Relaxed surfaces of BaSi4Al20Sr5 (P4/mmm)

Miller indices refer to the conventional cell with roughly a = 4.5 Å, c = 32.8 Å. A slab's termination, or an adsorbate's site, needn't be the most stable one. Unless it was free, the lattice is the bulk crystal's, which may come from another functional.

A (001) slab with Ba beyond the crystal's formula (20 Al, 2 Ba, 4 Si and 5 Sr atoms), relaxed in r2SCAN:
31
Lattice="4.4556 0 0 0 4.4556 0 0 0 48.7159" pbc="T T F"
Ba 0 0 8.013
Si 2.228 2.228 9.219
Al 2.228 0 10.653
Al 0 2.228 10.653
Al 0 0 12.089
Sr 2.228 2.228 13.432
Al 0 0 14.722
Al 2.228 0 16.203
Al 0 2.228 16.203
Al 2.228 2.228 17.692
Sr 0 0 18.936
Al 2.228 2.228 20.323
Al 2.228 0 21.748
Al 0 2.228 21.748
Si 0 0 23.123
Sr 2.228 2.228 24.358
Si 0 0 25.593
Al 2.228 0 26.968
Al 0 2.228 26.968
Al 2.228 2.228 28.393
Sr 0 0 29.78
Al 2.228 2.228 31.024
Al 2.228 0 32.512
Al 0 2.228 32.512
Al 0 0 33.994
Sr 2.228 2.228 35.284
Al 0 0 36.627
Al 2.228 0 38.063
Al 0 2.228 38.063
Si 2.228 2.228 39.497
Ba 0 0 40.703

A (001) slab with Sr2 beyond the crystal's formula (40 Al, 2 Ba, 8 Si and 12 Sr atoms), relaxed in r2SCAN:
62
Lattice="6.3011 0 0 0 6.3011 0 0 0 48.7159" pbc="T T F"
Ba 3.151 3.151 7.958
Sr 0 0 8.322
Si 3.151 0 9.208
Si 0 3.151 9.208
Al 1.62 1.62 10.661
Al 4.681 1.62 10.661
Al 1.62 4.681 10.661
Al 4.681 4.681 10.661
Al 0 0 12.031
Al 3.151 3.151 12.156
Sr 3.151 0 13.445
Sr 0 3.151 13.445
Al 0 0 14.685
Al 3.151 3.151 14.772
Al 1.559 1.559 16.205
Al 4.742 1.559 16.205
Al 1.559 4.742 16.205
Al 4.742 4.742 16.205
Al 3.151 0 17.688
Al 0 3.151 17.688
Sr 0 0 18.942
Sr 3.151 3.151 18.918
Al 3.151 0 20.319
Al 0 3.151 20.319
Al 1.576 1.576 21.747
Al 4.725 1.576 21.747
Al 1.576 4.725 21.747
Al 4.725 4.725 21.747
Si 0 0 23.122
Si 3.151 3.151 23.125
Sr 3.151 0 24.358
Sr 0 3.151 24.358
Si 0 0 25.593
Si 3.151 3.151 25.591
Al 1.576 1.576 26.969
Al 4.725 1.576 26.969
Al 1.576 4.725 26.969
Al 4.725 4.725 26.969
Al 3.151 0 28.397
Al 0 3.151 28.397
Sr 0 0 29.773
Sr 3.151 3.151 29.797
Al 3.151 0 31.028
Al 0 3.151 31.028
Al 1.559 1.559 32.511
Al 4.742 1.559 32.511
Al 1.559 4.742 32.511
Al 4.742 4.742 32.511
Al 3.151 3.151 33.944
Al 0 0 34.031
Sr 3.151 0 35.271
Sr 0 3.151 35.271
Al 3.151 3.151 36.56
Al 0 0 36.685
Al 1.62 1.62 38.054
Al 4.681 1.62 38.054
Al 1.62 4.681 38.054
Al 4.681 4.681 38.054
Si 3.151 0 39.507
Si 0 3.151 39.507
Sr 0 0 40.393
Ba 3.151 3.151 40.758

A (001) slab with Ba2 beyond the crystal's formula (40 Al, 4 Ba, 8 Si and 10 Sr atoms), relaxed in r2SCAN:
62
Lattice="6.3011 0 0 0 6.3011 0 0 0 48.7159" pbc="T T F"
Ba 3.151 0 7.817
Sr 0 3.151 8.166
Si 0 0 9.055
Si 3.151 3.151 9.055
Al 1.616 1.534 10.512
Al 4.685 1.534 10.512
Al 1.616 4.767 10.512
Al 4.685 4.767 10.512
Al 0 3.151 11.887
Al 3.151 0 12
Sr 0 0 13.297
Sr 3.151 3.151 13.297
Al 0 3.151 14.539
Al 3.151 0 14.616
Al 1.561 1.589 16.06
Al 4.74 1.589 16.06
Al 1.561 4.712 16.06
Al 4.74 4.712 16.06
Al 0 0 17.546
Al 3.151 3.151 17.546
Sr 3.151 0 18.808
Sr 0 3.151 18.825
Al 0 0 20.166
Al 3.151 3.151 20.166
Al 1.576 1.575 21.601
Al 4.726 1.575 21.601
Al 1.576 4.726 21.601
Al 4.726 4.726 21.601
Si 3.151 0 22.999
Si 0 3.151 22.995
Ba 0 0 24.358
Ba 3.151 3.151 24.358
Si 3.151 0 25.717
Si 0 3.151 25.721
Al 1.576 1.575 27.115
Al 4.726 1.575 27.115
Al 1.576 4.726 27.115
Al 4.726 4.726 27.115
Al 0 0 28.55
Al 3.151 3.151 28.55
Sr 3.151 0 29.908
Sr 0 3.151 29.891
Al 0 0 31.17
Al 3.151 3.151 31.17
Al 1.561 1.589 32.656
Al 4.74 1.589 32.656
Al 1.561 4.712 32.656
Al 4.74 4.712 32.656
Al 3.151 0 34.1
Al 0 3.151 34.176
Sr 0 0 35.419
Sr 3.151 3.151 35.419
Al 3.151 0 36.716
Al 0 3.151 36.828
Al 1.616 1.534 38.204
Al 4.685 1.534 38.204
Al 1.616 4.767 38.204
Al 4.685 4.767 38.204
Si 0 0 39.661
Si 3.151 3.151 39.661
Sr 0 3.151 40.55
Ba 3.151 0 40.899
